Relaxed structures: Amm2 BaTiO3(100) on Aem2 Bi2TeO5(100)

3 cells of BaTiO3(100) on 1 of Bi2TeO5(100), with [001] along [001]; the film is strained by −3.3% and −3.3% in the plane and +3.2% along its normal. The learned potential PET-MAD placed the film on the substrate, for up to three pairs of terminations. DFT then relaxed up to 6 Å on each side of the interface, with the rest of the substrate held and the rest of the film rigid, and the same atoms of each slab alone.

The strained slab of Amm2 BaTiO3(100) alone (15 Ba, 45 O and 15 Ti atoms), relaxed in r2SCAN+rVV10:
75
Lattice="5.4944 0 0 2.7472 8.2197 0 0 0 32" pbc="T T F"
O 2.08 0.383 6.853
O 4.828 0.374 6.857
O 2.08 3.114 6.857
O 4.828 3.123 6.853
O 2.08 5.863 6.853
O 4.828 5.854 6.857
Ti 3.326 1.744 6.976
Ti 6.073 4.484 6.976
Ti 3.326 7.224 6.976
Ba 0.633 1.746 8.816
Ba 3.38 4.486 8.816
Ba 6.127 7.226 8.816
O 3.393 1.746 8.889
O 6.141 4.487 8.889
O 3.393 7.226 8.889
O 2.02 0.378 10.928
O 4.765 0.378 10.927
Ti 3.377 1.742 10.918
O 2.018 3.118 10.927
O 4.767 3.118 10.928
Ti 6.124 4.482 10.918
O 2.02 5.857 10.928
O 4.765 5.858 10.927
Ti 3.377 7.221 10.918
Ba 0.634 1.737 12.915
Ba 3.381 4.477 12.915
Ba 6.129 7.216 12.915
O 3.389 1.756 13.021
O 6.136 4.496 13.021
O 3.389 7.236 13.021
Ti 3.379 1.71 14.901
Ti 6.126 4.45 14.901
Ti 3.379 7.189 14.901
O 2.04 0.397 15.027
O 4.777 0.418 15.024
O 4.787 3.137 15.027
O 2.03 3.158 15.024
O 2.04 5.877 15.027
O 4.777 5.898 15.024
Ba 0.634 1.737 17.012
Ba 3.381 4.477 17.012
Ba 6.129 7.216 17.012
O 3.389 1.756 17.119
O 6.136 4.496 17.119
O 3.389 7.236 17.119
Ti 3.379 1.71 18.998
Ti 6.126 4.45 18.998
Ti 3.379 7.189 18.998
O 2.04 0.397 19.124
O 4.777 0.418 19.121
O 4.787 3.137 19.124
O 2.03 3.158 19.121
O 2.04 5.877 19.124
O 4.777 5.898 19.121
Ba 0.645 1.751 21.112
Ba 3.392 4.491 21.112
Ba 6.139 7.231 21.112
O 3.392 1.762 21.154
O 6.139 4.501 21.154
O 3.392 7.241 21.154
O 2.017 0.39 23.195
O 4.765 0.391 23.196
Ti 3.395 1.756 23.173
O 2.018 3.131 23.196
O 4.764 3.13 23.195
Ti 6.143 4.496 23.173
O 2.017 5.87 23.195
O 4.765 5.871 23.196
Ti 3.395 7.236 23.173
Ba 0.645 1.756 25.129
Ba 3.393 4.496 25.129
Ba 6.14 7.236 25.129
O 3.391 1.761 25.151
O 6.138 4.501 25.151
O 3.391 7.241 25.151

The interface (15 Ba, 16 Bi, 85 O, 8 Te and 15 Ti atoms), relaxed in r2SCAN+rVV10:
139
Lattice="5.4944 0 0 2.7472 8.2197 0 0 0 56" pbc="T T F"
O 1.599 2.393 6.93
O 7.108 5.812 6.932
Bi 5.737 4.11 7.513
Te 2.973 1.324 7.626
Te 2.977 6.899 7.625
O 4.063 2.601 8.468
O 4.079 5.635 8.47
O 2.122 0.672 9.158
O 7.615 7.555 9.152
O 6.392 4.103 9.45
Bi 2.832 4.109 10.49
Bi 5.724 1.394 10.615
Bi 5.723 6.827 10.616
O 1.771 2.643 11.667
O 7.265 5.577 11.667
O 1.351 0 11.876
O 4.098 0 11.876
O 4.518 2.643 12.086
O 4.518 5.577 12.086
Bi 2.979 1.397 13.139
Bi 2.979 6.823 13.139
Bi 5.573 4.11 13.265
O 3.633 4.11 14.286
O 4.872 0.735 14.608
O 4.872 7.485 14.608
O 1.323 2.611 15.288
O 6.817 5.608 15.288
Te 5.772 1.31 16.132
Te 5.772 6.91 16.132
Bi 2.903 4.11 16.215
O 4.426 2.386 16.88
O 4.426 5.833 16.88
O 1.679 2.386 18.394
O 7.174 5.833 18.394
Te 3.025 1.31 19.142
Bi 5.65 4.11 19.059
Te 3.025 6.91 19.142
O 4.07 2.611 19.986
O 4.07 5.608 19.986
O 2.125 0.735 20.666
O 7.62 7.485 20.666
O 6.38 4.11 20.988
Bi 2.825 4.11 22.009
Bi 5.727 1.397 22.135
Bi 5.727 6.823 22.135
O 1.771 2.643 23.188
O 7.265 5.577 23.188
O 1.351 0 23.397
O 4.098 0 23.397
O 4.454 2.692 23.544
O 4.46 5.529 23.546
Bi 2.966 1.411 24.614
Bi 2.974 6.794 24.618
Bi 5.374 4.103 24.863
O 3.398 4.13 25.678
O 5.36 1.368 25.829
O 5.357 6.899 25.831
Te 5.631 1.19 27.689
Te 5.628 7.061 27.692
O 1.819 2.022 27.797
Bi 2.98 4.124 27.768
O 7.308 6.223 27.794
O 4.66 2.724 28.257
O 4.656 5.527 28.256
Ba 5.772 4.122 30.435
Ba 3.056 1.413 30.457
O 3.014 4.123 30.542
Ba 3.056 6.831 30.457
O 5.83 1.323 30.567
O 5.83 6.922 30.568
Ti 5.805 1.367 32.434
Ti 3.043 4.12 32.445
Ti 5.805 6.874 32.435
O 1.692 2.747 32.523
O 4.436 2.757 32.493
O 4.436 5.49 32.494
O 7.186 5.499 32.524
O 1.692 0.011 32.553
O 4.439 0.016 32.553
Ba 3.059 1.375 34.578
O 5.807 1.396 34.642
O 3.062 4.128 34.623
Ba 5.803 4.116 34.569
Ba 3.059 6.857 34.578
O 5.807 6.862 34.642
Ti 5.797 1.345 36.544
Ti 3.049 4.085 36.544
Ti 5.797 6.825 36.544
O 4.458 0.032 36.669
O 1.701 0.054 36.666
O 1.711 2.772 36.669
O 4.448 2.794 36.666
O 4.458 5.512 36.669
O 7.195 5.534 36.666
Ba 3.052 1.372 38.655
Ba 5.799 4.112 38.655
Ba 3.052 6.852 38.655
O 5.807 1.392 38.761
O 3.06 4.132 38.761
O 5.807 6.872 38.761
Ti 5.797 1.345 40.641
Ti 3.049 4.085 40.641
Ti 5.797 6.825 40.641
O 4.458 0.032 40.767
O 1.701 0.054 40.764
O 1.711 2.772 40.767
O 4.448 2.794 40.764
O 4.458 5.512 40.767
O 7.195 5.534 40.764
Ba 3.052 1.372 42.752
Ba 5.799 4.112 42.752
Ba 3.052 6.852 42.752
O 5.807 1.392 42.858
O 3.06 4.132 42.858
O 5.807 6.872 42.858
O 1.684 0.036 44.844
O 4.429 0.035 44.845
Ti 5.805 1.357 44.773
O 1.682 2.775 44.845
O 4.431 2.776 44.844
Ti 3.058 4.097 44.773
O 4.429 5.515 44.845
O 7.178 5.516 44.844
Ti 5.805 6.837 44.773
Ba 3.055 1.378 46.931
O 5.803 1.396 46.901
O 3.056 4.136 46.901
Ba 5.802 4.117 46.931
Ba 3.055 6.857 46.931
O 5.803 6.876 46.901
Ti 5.8 1.338 48.783
Ti 3.053 4.078 48.783
Ti 5.8 6.818 48.783
O 1.68 0.084 48.933
O 4.434 0.083 48.937
O 1.687 2.823 48.937
O 4.428 2.824 48.933
O 4.434 5.563 48.937
O 7.175 5.564 48.933

The strained slab of Amm2 BaTiO3(100) alone (15 Ba, 45 O and 15 Ti atoms), relaxed in r2SCAN+rVV10:
75
Lattice="5.4944 0 0 2.7472 8.2197 0 0 0 32" pbc="T T F"
Ba 3.065 1.381 6.783
O 5.812 1.381 6.805
O 3.065 4.121 6.805
Ba 5.813 4.12 6.783
Ba 3.065 6.86 6.783
O 5.812 6.861 6.805
Ti 5.812 1.38 8.694
Ti 3.065 4.12 8.694
Ti 5.812 6.859 8.694
O 1.692 0.011 8.761
O 4.44 0.01 8.764
O 1.692 2.75 8.764
O 4.439 2.751 8.761
O 4.44 5.49 8.764
O 7.186 5.49 8.761
Ba 3.064 1.374 10.833
Ba 5.811 4.114 10.833
Ba 3.064 6.854 10.833
O 5.813 1.387 10.876
O 3.065 4.126 10.876
O 5.813 6.866 10.876
Ti 5.802 1.343 12.792
Ti 3.054 4.083 12.792
Ti 5.802 6.823 12.792
O 4.463 0.03 12.918
O 1.706 0.052 12.915
O 1.716 2.77 12.918
O 4.453 2.792 12.915
O 4.463 5.51 12.918
O 7.2 5.531 12.915
Ba 3.057 1.37 14.903
Ba 5.805 4.11 14.903
Ba 3.057 6.85 14.903
O 5.812 1.39 15.009
O 3.065 4.13 15.009
O 5.812 6.869 15.009
Ti 5.802 1.343 16.889
Ti 3.054 4.083 16.889
Ti 5.802 6.823 16.889
O 4.463 0.03 17.015
O 1.706 0.052 17.012
O 1.716 2.77 17.015
O 4.453 2.792 17.012
O 4.463 5.51 17.015
O 7.2 5.531 17.012
Ba 3.057 1.37 19
Ba 5.805 4.11 19
Ba 3.057 6.85 19
O 5.812 1.39 19.107
O 3.065 4.13 19.107
O 5.812 6.869 19.107
Ti 5.81 1.355 21.021
Ti 3.063 4.095 21.021
Ti 5.81 6.835 21.021
O 1.689 0.034 21.092
O 4.434 0.033 21.093
O 1.687 2.773 21.093
O 4.436 2.773 21.092
O 4.434 5.513 21.093
O 7.183 5.513 21.092
O 5.808 1.394 23.149
O 3.061 4.134 23.149
O 5.808 6.874 23.149
Ba 3.06 1.375 23.179
Ba 5.807 4.115 23.179
Ba 3.06 6.855 23.179
Ti 5.805 1.336 25.031
Ti 3.058 4.076 25.031
Ti 5.805 6.816 25.031
O 1.685 0.082 25.181
O 4.439 0.081 25.185
O 1.692 2.821 25.185
O 4.433 2.822 25.181
O 4.439 5.561 25.185
O 7.18 5.562 25.181
